Relaxed point defects in Ni5B2 (C2/c)

Each is one defect in a periodic cell, named by the atoms that it adds and removes. Nearby atoms may have rearranged, and its site needn't be the most stable one. Unless it was free, the lattice is the bulk crystal's, which may come from another functional.

One interstitial P atom (B24Ni60P), relaxed in r2SCAN with the lattice free:
85
Lattice="4.8887 6.7822 5.1013 -4.9667 6.8157 -5.0705 -1.3419 0.0308 10.1536" pbc="T T T"
B -4.144 7.816 -2.06
Ni -2.283 4.229 -1.634
Ni -2.316 8.759 -1.569
Ni -3.053 6.488 -0.81
B -1.284 5.437 -0.365
B -1.23 10.018 -0.379
Ni -1.218 2.884 0.32
B -4.448 5.851 0.436
Ni -1.074 7.268 0.419
Ni -1.098 11.859 0.378
Ni -2.626 4.897 1.018
Ni -2.617 9.442 0.954
Ni -0.06 0.403 1.234
Ni -0.198 4.946 1.286
Ni -0.228 9.425 1.294
Ni -3.374 7.184 1.595
Ni 0.698 2.809 2.132
B -1.489 3.571 2.124
B -1.574 8.128 2.141
Ni 0.749 7.32 2.221
Ni 0.637 11.764 2.189
Ni -1.413 1.735 2.897
Ni -1.392 6.295 2.927
B -4.747 7.795 2.912
Ni -1.498 10.836 2.911
B 0.848 5.49 2.984
B 0.797 9.96 2.974
Ni -2.854 3.971 3.477
Ni 2.701 6.449 3.534
Ni -2.971 8.782 3.455
Ni -0.473 4.147 3.818
Ni -3.66 6.109 3.826
Ni -0.583 8.684 3.843
Ni -0.54 13.228 3.833
Ni 1.835 8.7 4.146
Ni 1.914 4.205 4.163
B -1.849 5.347 4.637
Ni 0.379 1.796 4.745
Ni 0.414 6.291 4.748
B 3.723 7.796 4.683
B -1.87 10.071 4.688
Ni 0.328 10.817 4.726
P -3.928 7.674 5.099
Ni -1.793 2.774 5.447
B 0.544 3.635 5.497
B -5.113 5.792 5.493
Ni -1.827 7.192 5.51
B 0.482 8.117 5.489
Ni -1.832 11.879 5.468
Ni -3.261 4.874 5.963
Ni 2.387 7.16 6.026
Ni -3.327 9.502 6.049
Ni -0.808 0.361 6.364
Ni -0.862 4.921 6.369
Ni -0.926 9.392 6.355
Ni 1.561 4.907 6.681
Ni 1.509 9.383 6.653
Ni -4.052 6.954 7.019
Ni 0.035 2.808 7.221
B -2.229 3.628 7.207
B 3.422 5.872 7.211
Ni -0.038 11.728 7.231
Ni 0.083 7.326 7.264
B -2.267 8.152 7.288
Ni -2.167 1.777 7.907
B 0.188 5.505 8.028
B 0.161 9.903 8.018
Ni -2.176 10.828 7.993
Ni -2.036 6.352 8.092
Ni 2.035 6.44 8.554
Ni -1.214 4.257 8.866
Ni -1.239 8.7 8.916
Ni -1.176 13.313 8.913
Ni 1.221 4.219 9.204
Ni 1.164 8.623 9.237
Ni -0.512 2.078 9.637
Ni -0.209 6.308 9.826
B 3.047 7.706 9.782
Ni -0.308 10.795 9.754
B -0.151 3.813 10.569
B -0.208 8.139 10.6
Ni 1.678 7.184 11.151
Ni 0.878 4.953 11.815
Ni 0.82 9.445 11.761
B 2.723 5.869 12.337
